Relaxed structures from a DFT study of P substituting for Al at the Σ5 (310)[001] symmetric tilt grain boundary in θ-CuAl2

They can include metastable forms and reference structures, such as a clean host or a free molecule. Learned potentials proposed many of the starting structures, and made any amorphous part.

A periodic cell (Al111Cu56P), relaxed in r2SCAN with the first 28 atoms held:
168
Lattice="9.5995 0 0 -2.3999 9.4891 0 0 0 26.7024" pbc="T T T"
Cu 1.197 1.057 0
Cu 3.603 1.057 0
Cu 5.996 1.057 0
Cu 8.403 1.057 0
Al 0 3.394 0
Al 4.8 3.394 0
Al 2.4 5.23 0
Al 7.2 5.23 0
Al 0 6.384 0
Al 4.8 6.384 0
Al 2.4 8.301 0
Al 7.2 8.301 0
Al 0 8.804 1.514
Al 4.8 8.804 1.514
Al 2.4 2.554 1.641
Al 7.2 2.554 1.641
Cu -1.173 4.744 1.987
Cu 1.174 4.744 1.987
Cu 3.627 4.744 1.987
Cu 5.973 4.744 1.987
Cu -1.173 4.744 24.716
Cu 1.174 4.744 24.716
Cu 3.627 4.744 24.716
Cu 5.973 4.744 24.716
Al 2.4 2.554 25.062
Al 7.2 2.554 25.062
Al 0 8.804 25.188
Al 4.8 8.804 25.188
Al 0 0.727 2.245
Al 4.8 0.724 2.245
Al 2.399 6.949 2.277
Al 7.2 6.947 2.275
Al -0.005 3.112 3.521
Al 4.794 3.11 3.513
Al -0.004 6.302 3.617
Al 4.797 6.299 3.622
Cu -1.201 8.561 3.794
Cu 1.19 8.561 3.797
Cu 3.6 8.56 3.796
Cu 5.991 8.56 3.795
Al 2.393 1.305 4.077
Al 7.2 1.305 4.073
Al 2.395 4.491 4.214
Al 7.199 4.489 4.213
Al 2.38 6.93 5.381
Al 7.187 6.93 5.38
Al -0.007 0.586 5.476
Al 4.789 0.59 5.469
Cu 1.189 2.824 5.742
Cu 3.585 2.824 5.723
Cu 5.993 2.827 5.722
Cu 8.388 2.821 5.74
Al -0.019 5.074 5.996
Al 4.782 5.069 6.003
Al -0.018 8.287 6.064
Al 4.785 8.293 6.06
Al 2.383 1.199 7.318
Al 7.172 1.202 7.318
Al 2.381 4.4 7.346
Al 7.185 4.396 7.352
Cu -1.225 6.639 7.622
Cu 1.171 6.644 7.625
Cu 3.572 6.661 7.607
Cu 5.978 6.651 7.607
Al 4.777 2.541 7.931
Al 2.366 8.89 7.898
Al 7.176 8.887 7.896
Al -0.025 2.537 7.977
Al -0.035 4.969 9.141
Al 4.77 5.004 9.097
Al -0.037 8.158 9.285
Al 4.771 8.161 9.27
Cu 1.178 0.913 9.579
Cu 3.575 0.917 9.603
Cu 5.957 0.909 9.597
Cu 8.355 0.91 9.578
Al 2.383 3.158 9.726
Al 7.144 3.154 9.737
Al 2.377 6.286 9.819
Al 7.159 6.321 9.835
Al -0.039 2.502 11.103
P 4.772 2.514 11.081
Al 2.36 8.642 11.073
Al 7.16 8.7 11.102
Cu 1.194 4.694 11.377
Cu 3.548 4.652 11.369
Cu 5.978 4.665 11.37
Cu 8.33 4.701 11.374
Al -0.037 6.902 11.72
Al 4.76 6.894 11.702
Al 2.297 0.62 11.846
Al 7.227 0.631 11.845
Al 4.76 1.256 13.188
Al 2.345 6.105 13.346
Cu 3.551 8.448 13.324
Cu 1.167 8.458 13.332
Al -0.043 1.162 13.375
Al -0.042 4.246 13.365
Al 4.76 4.383 13.401
Al 7.172 6.086 13.361
Cu -1.244 8.405 13.367
Cu 5.964 8.397 13.355
Al 2.366 3.132 13.467
Al 7.152 3.122 13.48
Al 2.368 0.674 14.852
Al 7.154 0.659 14.855
Al -0.028 6.944 15.002
Al 4.745 6.956 15.005
Cu 1.189 4.757 15.345
Cu 8.333 4.749 15.352
Cu 3.532 4.774 15.389
Cu 5.988 4.771 15.393
Al 4.764 2.53 15.541
Al -0.037 2.546 15.637
Al 2.358 8.784 15.566
Al 7.161 8.757 15.608
Al 2.36 6.407 16.878
Al 7.175 6.379 16.898
Al 2.368 3.187 16.971
Al 7.156 3.182 16.972
Cu 1.17 0.928 17.141
Cu 3.563 0.942 17.113
Cu 5.967 0.936 17.11
Cu 8.362 0.928 17.146
Al -0.031 8.19 17.434
Al 4.772 8.194 17.447
Al -0.03 4.996 17.578
Al 4.761 5.003 17.599
Al -0.019 2.558 18.729
Al 4.78 2.552 18.725
Al 2.367 8.908 18.806
Al 7.172 8.899 18.823
Cu -1.222 6.664 19.099
Cu 1.174 6.664 19.092
Cu 3.573 6.674 19.098
Cu 5.973 6.665 19.102
Al 2.379 1.206 19.395
Al 7.174 1.203 19.397
Al 2.381 4.42 19.357
Al 7.185 4.418 19.358
Al -0.013 8.301 20.649
Al -0.018 5.079 20.703
Al 4.778 5.08 20.702
Al 4.786 8.3 20.654
Cu 1.19 2.837 20.966
Cu 3.588 2.832 20.962
Cu 5.991 2.836 20.963
Cu 8.388 2.831 20.966
Al -0.005 0.601 21.241
Al 4.794 0.6 21.231
Al 2.385 6.938 21.328
Al 7.185 6.941 21.331
Al 2.397 4.499 22.486
Al 7.196 4.499 22.485
Al 2.393 1.312 22.622
Al 7.19 1.312 22.624
Cu -1.197 8.566 22.913
Cu 1.194 8.568 22.912
Cu 3.601 8.566 22.911
Cu 5.993 8.568 22.917
Al 0.001 6.304 23.085
Al 4.8 6.304 23.084
Al -0.003 3.12 23.183
Al 4.795 3.119 23.179
Al 2.4 6.949 24.428
Al 7.199 6.947 24.428
Al 0.003 0.733 24.457
Al 4.803 0.73 24.457

A slab (Al111Cu56P), relaxed in r2SCAN with the first 28 atoms held:
168
Lattice="9.5995 0 0 -2.3999 9.4891 0 0 0 38.23" pbc="T T F"
Cu -1.171 4.779 16.171
Cu 1.175 4.779 16.171
Cu 3.628 4.779 16.171
Cu 5.974 4.779 16.171
Al 2.402 2.585 16.505
Al 7.201 2.585 16.505
Al 0.002 8.845 16.641
Al 4.801 8.845 16.641
Al 0.002 6.408 18.136
Al 4.801 6.408 18.136
Cu 1.198 1.093 18.152
Cu 3.605 1.093 18.152
Cu 5.998 1.093 18.152
Cu 8.405 1.093 18.152
Al 0.002 3.423 18.158
Al 4.801 3.423 18.158
Al 2.402 5.254 18.166
Al 7.201 5.254 18.166
Al 2.402 8.339 18.163
Al 7.201 8.339 18.163
Al 0.002 8.835 19.67
Al 4.801 8.835 19.67
Al 2.402 2.576 19.808
Al 7.201 2.576 19.808
Cu -1.171 4.767 20.154
Cu 1.176 4.767 20.154
Cu 3.628 4.767 20.154
Cu 5.975 4.767 20.154
Al 2.411 0.14 6.516
Al 7.211 0.14 6.516
Al 0.004 6.914 6.587
Al 4.804 6.914 6.587
Cu -1.181 4.746 6.79
Cu 1.199 4.747 6.788
Cu 3.619 4.746 6.791
Cu 5.999 4.748 6.789
Al 2.412 8.761 7.137
Al 7.212 8.761 7.136
Al 0.01 2.614 7.181
Al 4.809 2.615 7.182
Al 2.407 3.213 8.348
Al 7.207 3.212 8.347
Al 2.41 6.34 8.286
Al 7.21 6.34 8.286
Cu 1.213 0.977 8.627
Cu 3.603 0.976 8.627
Cu 6.013 0.977 8.627
Cu 8.403 0.976 8.627
Al 0.014 5.064 9.02
Al 4.814 5.064 9.021
Al 0.01 8.245 8.974
Al 4.809 8.245 8.974
Al 0.003 2.602 10.165
Al 4.803 2.602 10.166
Al 2.409 8.929 10.275
Al 7.209 8.929 10.275
Cu -1.191 6.696 10.546
Cu 1.215 6.697 10.547
Cu 3.608 6.696 10.546
Cu 6.015 6.697 10.547
Al 2.411 4.449 10.758
Al 7.21 4.45 10.758
Al 2.405 1.223 10.879
Al 7.205 1.223 10.879
Al 0.006 5.126 12.141
Al 4.806 5.126 12.142
Al 0.007 8.322 12.115
Al 4.807 8.322 12.115
Cu 1.204 2.884 12.399
Cu 3.601 2.884 12.403
Cu 6.004 2.883 12.399
Cu 8.401 2.884 12.403
Al 0.003 0.636 12.689
Al 4.803 0.636 12.689
Al 2.41 6.972 12.778
Al 7.21 6.973 12.777
Al 2.399 4.538 13.943
Al 7.198 4.538 13.942
Al 2.402 1.35 14.065
Al 7.202 1.35 14.066
Cu -1.194 8.6 14.369
Cu 1.2 8.599 14.368
Cu 3.606 8.601 14.37
Cu 6 8.598 14.368
Al 0.002 6.337 14.539
Al 4.801 6.337 14.539
Al 0.002 3.155 14.627
Al 4.802 3.155 14.628
Al -0.002 0.77 15.907
Al 4.798 0.769 15.908
Al 2.401 6.983 15.893
Al 7.201 6.983 15.893
Al -0.001 0.748 20.406
Al 4.801 0.75 20.406
Al 2.401 6.973 20.435
Al 7.199 6.973 20.434
Al 0.001 3.138 21.678
Al 4.803 3.138 21.677
Al 0.002 6.322 21.789
Al 4.8 6.322 21.793
Cu -1.194 8.583 21.951
Cu 1.198 8.583 21.957
Cu 3.605 8.583 21.957
Cu 5.999 8.582 21.959
Al 2.4 1.331 22.247
Al 7.202 1.331 22.244
Al 2.399 4.532 22.379
Al 7.198 4.528 22.378
Al 0.004 0.62 23.631
Al 4.801 0.621 23.633
Al 2.407 6.957 23.565
Al 7.204 6.956 23.562
Cu 1.202 2.866 23.896
Cu 3.599 2.868 23.892
Cu 6.004 2.864 23.896
Cu 8.4 2.867 23.896
Al 0.002 5.11 24.185
Al 4.801 5.108 24.188
Al 0 8.304 24.213
Al 4.803 8.299 24.218
Al 2.398 1.226 25.43
Al 7.21 1.22 25.432
Al 2.404 4.428 25.547
Al 7.203 4.425 25.551
Cu -1.195 6.682 25.8
Cu 1.203 6.685 25.799
Cu 3.609 6.677 25.82
Cu 6.005 6.675 25.817
Al 7.202 8.923 26.05
Al 0.003 2.612 26.124
Al 4.801 2.603 26.107
Al 2.409 8.918 26.051
Al 0.006 5.016 27.338
Al 4.811 4.998 27.339
Al 0.007 8.24 27.431
Al 4.81 8.238 27.448
Cu 1.211 0.985 27.67
Cu 3.599 0.983 27.668
Cu 6.014 0.981 27.674
Cu 8.402 0.984 27.672
Al 2.39 3.226 27.958
Al 7.219 3.223 27.961
Al 2.389 6.381 28.028
Al 7.22 6.38 28.031
Al 4.802 2.575 29.14
Al 0.005 2.54 29.243
Al 2.409 8.838 29.185
Al 7.209 8.852 29.198
Cu -1.192 4.774 29.619
Cu 1.201 4.776 29.613
Cu 3.614 4.782 29.606
Cu 5.999 4.777 29.61
Al 0 7.024 29.839
Al 7.225 0.64 29.942
Al 2.393 0.653 29.935
Al 4.811 7.019 29.877
Al 7.251 3.045 31.025
Al 2.367 3.051 31.026
Al 2.387 6.462 30.971
Al 7.226 6.465 30.984
Cu 1.199 8.529 31.421
Cu 3.608 8.526 31.436
Cu 6.024 8.549 31.439
Cu -1.204 8.555 31.427
P 4.811 3.477 31.482
Al 4.806 1.108 31.591
Al 0.009 1.219 31.643
Al 0.009 3.912 31.731

A slab (Al111Cu56P), relaxed in r2SCAN with the first 28 atoms held:
168
Lattice="9.5995 0 0 -2.3999 9.4891 0 0 0 38.23" pbc="T T F"
Cu -1.171 4.779 16.171
Cu 1.175 4.779 16.171
Cu 3.628 4.779 16.171
Cu 5.974 4.779 16.171
Al 2.402 2.585 16.505
Al 7.201 2.585 16.505
Al 0.002 8.845 16.641
Al 4.801 8.845 16.641
Al 0.002 6.408 18.136
Al 4.801 6.408 18.136
Cu 1.198 1.093 18.152
Cu 3.605 1.093 18.152
Cu 5.998 1.093 18.152
Cu 8.405 1.093 18.152
Al 0.002 3.423 18.158
Al 4.801 3.423 18.158
Al 2.402 5.254 18.166
Al 7.201 5.254 18.166
Al 2.402 8.339 18.163
Al 7.201 8.339 18.163
Al 0.002 8.835 19.67
Al 4.801 8.835 19.67
Al 2.402 2.576 19.808
Al 7.201 2.576 19.808
Cu -1.171 4.767 20.154
Cu 1.176 4.767 20.154
Cu 3.628 4.767 20.154
Cu 5.975 4.767 20.154
Al 2.417 0.14 6.518
Al 7.217 0.144 6.517
Al 0.015 6.916 6.591
Al 4.817 6.918 6.59
Cu -1.172 4.749 6.794
Cu 1.208 4.749 6.792
Cu 3.628 4.75 6.793
Cu 6.008 4.75 6.792
Al 2.419 8.764 7.139
Al 7.217 8.764 7.138
Al 0.016 2.617 7.183
Al 4.817 2.617 7.183
Al 2.415 3.214 8.348
Al 2.419 6.344 8.288
Al 7.219 6.344 8.289
Al 7.214 3.214 8.35
Cu 1.219 0.979 8.627
Cu 3.61 0.979 8.627
Cu 6.019 0.979 8.628
Cu 8.41 0.979 8.628
Al 0.022 5.065 9.024
Al 4.822 5.066 9.023
Al 0.016 8.248 8.977
Al 4.816 8.248 8.976
Al 0.009 2.603 10.168
Al 4.808 2.604 10.167
Al 2.415 8.931 10.276
Al 7.215 8.931 10.276
Cu -1.185 6.697 10.547
Cu 1.222 6.699 10.549
Cu 3.615 6.698 10.547
Cu 6.021 6.699 10.549
Al 2.416 4.451 10.759
Al 7.216 4.452 10.76
Al 2.412 1.226 10.88
Al 7.21 1.226 10.88
Al 0.012 5.128 12.143
Al 4.81 5.128 12.143
Al 0.012 8.324 12.115
Al 4.812 8.325 12.115
Cu 1.209 2.885 12.399
Cu 3.605 2.886 12.405
Cu 6.008 2.886 12.4
Cu 8.405 2.886 12.405
Al 0.006 0.638 12.69
Al 4.805 0.638 12.689
Al 2.415 6.975 12.778
Al 7.216 6.974 12.779
Al 2.4 4.54 13.942
Al 7.201 4.54 13.943
Al 7.205 1.35 14.065
Al 2.404 1.351 14.066
Cu -1.191 8.601 14.369
Cu 1.203 8.6 14.37
Cu 3.608 8.602 14.368
Cu 6.002 8.599 14.369
Al 0.004 6.339 14.541
Al 4.802 6.339 14.539
Al 0.005 3.155 14.628
Al 4.805 3.155 14.628
Al 0.003 0.77 15.907
Al 4.801 0.77 15.909
Al 2.404 6.984 15.893
Al 7.202 6.984 15.894
Al 0.006 0.748 20.402
Al 4.8 0.753 20.41
Al 2.398 6.973 20.434
Al 7.205 6.971 20.436
Al 0.006 3.137 21.678
Al 4.802 3.142 21.686
Al 0 6.32 21.794
Al 4.797 6.322 21.782
Cu 5.995 8.581 21.947
Cu -1.196 8.585 21.957
Cu 1.194 8.581 21.959
Cu 3.602 8.587 21.951
Al 2.396 1.33 22.243
Al 7.191 1.327 22.247
Al 2.401 4.524 22.38
Al 7.196 4.529 22.383
Al 2.402 6.95 23.55
Al -0.004 0.619 23.621
Al 4.798 0.616 23.636
Al 7.207 6.958 23.556
Cu 1.201 2.854 23.899
Cu 3.596 2.856 23.903
Cu 5.999 2.861 23.914
Cu 8.397 2.857 23.888
Al -0.001 5.1 24.177
Al 4.801 5.105 24.164
Al 0.002 8.302 24.223
Al 4.8 8.306 24.203
Al 2.406 1.221 25.46
Al 7.186 1.218 25.45
Al 2.404 4.418 25.529
Al 7.215 4.428 25.53
Cu -1.188 6.671 25.809
Cu 1.203 6.664 25.817
Cu 3.604 6.672 25.762
Cu 6.01 6.672 25.787
Al 7.217 8.926 26.037
Al -0.007 2.578 26.121
Al 4.787 2.589 26.145
Al 2.369 8.931 26.057
Al 0.018 4.979 27.343
Al 4.821 5.003 27.321
Al 4.788 8.305 27.288
Al -0.002 8.229 27.457
Cu 1.201 0.982 27.696
Cu 3.584 0.983 27.742
Cu 5.969 1.006 27.746
Cu 8.382 0.975 27.681
Al 7.177 3.212 27.947
Al 2.454 3.216 27.964
Al 2.409 6.316 28.008
Al 7.231 6.298 28.034
Al 2.398 8.764 29.146
Al 7.137 8.765 29.162
Al -0.018 2.492 29.264
Al 4.832 6.983 29.547
Al 4.804 2.412 29.575
Cu -1.158 4.719 29.608
Cu 1.232 4.686 29.613
Cu 5.997 4.679 29.647
Cu 3.642 4.758 29.56
Al 7.154 0.529 29.947
Al -0.054 6.969 29.858
Al 2.217 0.746 29.974
Al 7.28 3.015 30.999
Al 2.248 6.352 31.077
Al 7.242 6.223 31.171
Cu 3.583 8.267 31.326
Cu 1.173 8.636 31.344
Cu 5.928 8.277 31.435
Cu -1.3 8.469 31.361
Al 9.302 1.048 31.63
P 3.833 1.494 31.593
Al 2.766 3.615 31.587
Al 0.116 3.721 31.724
Al 4.705 5.732 31.896

A slab (Al111Cu56P), relaxed in r2SCAN with the first 28 atoms held:
168
Lattice="9.5995 0 0 -2.3999 9.4891 0 0 0 38.23" pbc="T T F"
Cu -1.171 4.779 16.171
Cu 1.175 4.779 16.171
Cu 3.628 4.779 16.171
Cu 5.974 4.779 16.171
Al 2.402 2.585 16.505
Al 7.201 2.585 16.505
Al 0.002 8.845 16.641
Al 4.801 8.845 16.641
Al 0.002 6.408 18.136
Al 4.801 6.408 18.136
Cu 1.198 1.093 18.152
Cu 3.605 1.093 18.152
Cu 5.998 1.093 18.152
Cu 8.405 1.093 18.152
Al 0.002 3.423 18.158
Al 4.801 3.423 18.158
Al 2.402 5.254 18.166
Al 7.201 5.254 18.166
Al 2.402 8.339 18.163
Al 7.201 8.339 18.163
Al 0.002 8.835 19.67
Al 4.801 8.835 19.67
Al 2.402 2.576 19.808
Al 7.201 2.576 19.808
Cu -1.171 4.767 20.154
Cu 1.176 4.767 20.154
Cu 3.628 4.767 20.154
Cu 5.975 4.767 20.154
Al 2.414 0.141 6.521
Al 7.213 0.141 6.518
Al 0.009 6.917 6.593
Al 4.81 6.917 6.589
Cu -1.177 4.749 6.794
Cu 3.622 4.749 6.793
Cu 6.002 4.75 6.79
Cu 1.203 4.75 6.792
Al 2.415 8.763 7.141
Al 7.213 8.762 7.142
Al 0.012 2.619 7.187
Al 4.812 2.617 7.184
Al 2.411 3.214 8.348
Al 7.209 3.214 8.35
Al 2.415 6.343 8.289
Al 7.214 6.342 8.289
Cu 1.216 0.979 8.628
Cu 3.606 0.979 8.629
Cu 6.015 0.979 8.629
Cu 8.406 0.979 8.629
Al 0.018 5.065 9.024
Al 4.817 5.066 9.023
Al 0.013 8.248 8.979
Al 4.812 8.247 8.976
Al 0.006 2.603 10.168
Al 4.805 2.604 10.167
Al 2.413 8.931 10.278
Al 7.211 8.931 10.277
Cu -1.188 6.698 10.549
Cu 1.218 6.698 10.549
Cu 3.611 6.698 10.548
Cu 6.018 6.698 10.548
Al 2.413 4.451 10.759
Al 7.213 4.452 10.76
Al 2.408 1.226 10.88
Al 7.208 1.225 10.88
Al 0.009 5.127 12.144
Al 4.808 5.128 12.144
Al 0.009 8.325 12.116
Al 4.809 8.325 12.115
Cu 1.207 2.885 12.4
Cu 3.604 2.886 12.404
Cu 6.007 2.886 12.4
Cu 8.403 2.886 12.404
Al 0.005 0.638 12.69
Al 4.803 0.638 12.69
Al 2.413 6.975 12.779
Al 7.213 6.975 12.779
Al 2.399 4.54 13.942
Al 7.201 4.539 13.943
Al 2.404 1.351 14.066
Al 7.203 1.351 14.065
Cu -1.193 8.602 14.37
Cu 1.201 8.601 14.37
Cu 3.607 8.603 14.369
Cu 6.001 8.6 14.368
Al 0.003 6.339 14.541
Al 4.802 6.34 14.54
Al 0.005 3.156 14.627
Al 4.804 3.157 14.627
Al 0.002 0.771 15.908
Al 4.8 0.772 15.908
Al 2.403 6.984 15.894
Al 7.2 6.984 15.893
Al 0.002 0.752 20.404
Al 4.799 0.753 20.409
Al 2.397 6.976 20.436
Al 7.2 6.973 20.436
Al 0.007 3.14 21.679
Al 4.805 3.141 21.683
Al 0.002 6.326 21.785
Al 4.796 6.324 21.786
Cu -1.196 8.588 21.957
Cu 1.196 8.587 21.963
Cu 3.602 8.588 21.959
Cu 5.995 8.585 21.951
Al 2.403 1.332 22.247
Al 7.199 1.329 22.244
Al 2.405 4.531 22.38
Al 7.202 4.53 22.38
Al 7.207 6.957 23.549
Al 0.002 0.622 23.63
Al 4.804 0.618 23.643
Al 2.407 6.956 23.557
Cu 1.208 2.864 23.901
Cu 3.603 2.86 23.904
Cu 6.008 2.863 23.902
Cu 8.406 2.86 23.886
Al 0.007 5.111 24.174
Al 4.806 5.112 24.17
Al 0 8.309 24.224
Al 4.803 8.314 24.209
Al 2.409 1.226 25.45
Al 7.215 1.227 25.45
Al 2.402 4.437 25.524
Al 7.215 4.442 25.51
Cu -1.187 6.679 25.798
Cu 1.205 6.678 25.809
Cu 3.605 6.683 25.791
Cu 6.013 6.701 25.777
Al -0.004 2.614 26.13
Al 4.814 2.6 26.129
Al 2.402 8.924 26.07
Al 7.218 8.934 26.064
Al 4.806 5.045 27.288
Al 0.009 5.024 27.358
Al 0.008 8.227 27.45
Al 4.809 8.255 27.394
Cu 1.213 1.007 27.676
Cu 3.624 1.007 27.71
Cu 6.021 0.989 27.709
Cu 8.394 0.994 27.711
Al 2.385 3.227 27.922
Al 7.231 3.238 27.907
Al 2.406 6.35 28.041
Al 7.235 6.43 28.026
Al 2.473 8.803 29.18
Al 7.2 8.86 29.2
Al -0.021 2.513 29.302
Al 4.891 2.554 29.319
Cu 6.01 4.797 29.441
Cu 3.619 4.704 29.537
Cu 1.219 4.715 29.642
Cu -1.189 4.763 29.596
Al 2.427 0.531 29.787
Al 4.85 6.981 29.76
Al 0.034 6.954 29.886
Al 7.187 0.794 30.044
Al 7.183 6.339 31.131
Al 7.024 3.278 31.169
Al 2.438 6.305 31.184
Al 2.56 3.271 31.343
Cu 3.662 8.441 31.335
Cu 1.281 8.524 31.402
Cu 6.042 8.566 31.379
Cu -1.17 8.475 31.452
Al 0.136 1.192 31.694
Al -0.045 3.866 31.703
Al 4.838 4.883 31.772
P 2.645 0.986 32.127

A slab (Al111Cu56P), relaxed in r2SCAN with the first 28 atoms held:
168
Lattice="9.5995 0 0 -2.3999 9.4891 0 0 0 38.23" pbc="T T F"
Cu -1.171 4.779 16.171
Cu 1.175 4.779 16.171
Cu 3.628 4.779 16.171
Cu 5.974 4.779 16.171
Al 2.402 2.585 16.505
Al 7.201 2.585 16.505
Al 0.002 8.845 16.641
Al 4.801 8.845 16.641
Al 0.002 6.408 18.136
Al 4.801 6.408 18.136
Cu 1.198 1.093 18.152
Cu 3.605 1.093 18.152
Cu 5.998 1.093 18.152
Cu 8.405 1.093 18.152
Al 0.002 3.423 18.158
Al 4.801 3.423 18.158
Al 2.402 5.254 18.166
Al 7.201 5.254 18.166
Al 2.402 8.339 18.163
Al 7.201 8.339 18.163
Al 0.002 8.835 19.67
Al 4.801 8.835 19.67
Al 2.402 2.576 19.808
Al 7.201 2.576 19.808
Cu -1.171 4.767 20.154
Cu 1.176 4.767 20.154
Cu 3.628 4.767 20.154
Cu 5.975 4.767 20.154
Al 2.414 0.142 6.517
Al 7.214 0.145 6.517
Al 0.011 6.917 6.591
Al 4.813 6.918 6.59
Cu -1.176 4.749 6.792
Cu 1.204 4.75 6.789
Cu 3.624 4.749 6.791
Cu 6.004 4.75 6.79
Al 2.415 8.766 7.14
Al 7.215 8.765 7.14
Al 0.013 2.616 7.182
Al 4.813 2.617 7.184
Al 2.411 3.215 8.347
Al 7.211 3.215 8.349
Al 2.415 6.343 8.286
Al 7.214 6.343 8.286
Cu 1.216 0.98 8.629
Cu 3.606 0.98 8.629
Cu 6.016 0.98 8.629
Cu 8.406 0.98 8.629
Al 0.018 5.066 9.022
Al 4.818 5.066 9.022
Al 0.013 8.249 8.976
Al 4.813 8.249 8.976
Al 0.005 2.605 10.167
Al 4.806 2.604 10.167
Al 2.412 8.932 10.277
Al 7.212 8.932 10.277
Cu -1.188 6.698 10.547
Cu 1.218 6.699 10.547
Cu 3.611 6.698 10.547
Cu 6.018 6.699 10.547
Al 2.414 4.452 10.758
Al 7.213 4.452 10.76
Al 2.408 1.225 10.881
Al 7.207 1.225 10.882
Al 0.009 5.127 12.141
Al 4.808 5.128 12.142
Al 0.01 8.324 12.116
Al 4.809 8.324 12.116
Cu 1.207 2.886 12.4
Cu 3.603 2.886 12.403
Cu 6.006 2.885 12.401
Cu 8.403 2.886 12.404
Al 0.005 0.638 12.689
Al 4.804 0.638 12.69
Al 2.412 6.974 12.778
Al 7.212 6.974 12.779
Al 2.4 4.54 13.942
Al 7.199 4.539 13.943
Al 2.404 1.351 14.064
Al 7.203 1.35 14.065
Cu -1.193 8.602 14.37
Cu 1.201 8.6 14.368
Cu 3.607 8.602 14.37
Cu 6.001 8.6 14.369
Al 0.004 6.338 14.539
Al 4.802 6.338 14.538
Al 0.004 3.156 14.627
Al 4.802 3.155 14.627
Al 0 0.771 15.908
Al 4.798 0.771 15.908
Al 2.402 6.983 15.892
Al 7.203 6.983 15.892
Al 0.002 0.744 20.407
Al 4.799 0.745 20.408
Al 2.398 6.971 20.433
Al 7.202 6.971 20.435
Al 0.001 3.137 21.674
Al 4.803 3.136 21.672
Al 0.002 6.317 21.793
Al 4.8 6.318 21.79
Cu -1.193 8.577 21.96
Cu 1.197 8.577 21.964
Cu 3.604 8.576 21.954
Cu 5.999 8.577 21.956
Al 2.4 1.324 22.234
Al 7.201 1.32 22.245
Al 2.4 4.526 22.381
Al 7.198 4.529 22.381
Al 0.001 0.613 23.629
Al 4.804 0.608 23.634
Al 2.403 6.95 23.57
Al 7.209 6.956 23.567
Cu 3.6 2.848 23.884
Cu 1.202 2.851 23.886
Cu 5.999 2.856 23.891
Cu 8.401 2.861 23.887
Al -0.002 5.108 24.18
Al 4.803 5.104 24.178
Al 0.003 8.307 24.234
Al 4.8 8.288 24.212
Al 7.206 1.211 25.413
Al 2.401 1.229 25.458
Al 2.401 4.442 25.48
Al 7.203 4.431 25.514
Cu -1.198 6.676 25.82
Cu 1.2 6.673 25.818
Cu 3.607 6.67 25.812
Cu 6.005 6.673 25.808
Al -0.004 2.601 26.118
Al 4.803 2.604 26.123
Al 2.392 8.916 26.056
Al 7.215 8.92 26.057
Al 0.001 5.005 27.345
Al 4.805 5.011 27.35
Al 0.002 8.243 27.442
Al 4.807 8.216 27.443
Cu 6.014 0.965 27.643
Cu 8.393 0.967 27.644
Cu 1.216 1.001 27.725
Cu 3.588 0.999 27.721
Al 2.4 3.24 27.86
Al 7.2 3.231 27.909
Al 2.406 6.362 28.026
Al 7.194 6.35 28.05
Al -0.06 2.513 29.218
Al 4.863 2.501 29.219
Al 7.22 8.843 29.175
Al 2.39 8.862 29.182
Cu -1.19 4.744 29.633
Cu 1.208 4.736 29.59
Cu 3.589 4.719 29.591
Cu 5.992 4.732 29.639
Al 7.208 0.639 29.913
Al -0.016 7.004 29.854
Al 4.807 6.953 29.852
Al 2.394 0.964 30.097
Al 2.365 6.519 30.919
Al 7.229 6.447 30.996
Al 7.205 3.071 31.147
P 2.4 3.227 31.111
Cu 3.619 8.494 31.399
Cu 5.998 8.474 31.391
Cu -1.201 8.632 31.368
Cu 1.199 8.659 31.367
Al -0.229 1.155 31.634
Al 5.043 1.166 31.648
Al 0.098 3.784 31.665
Al 4.707 3.781 31.66
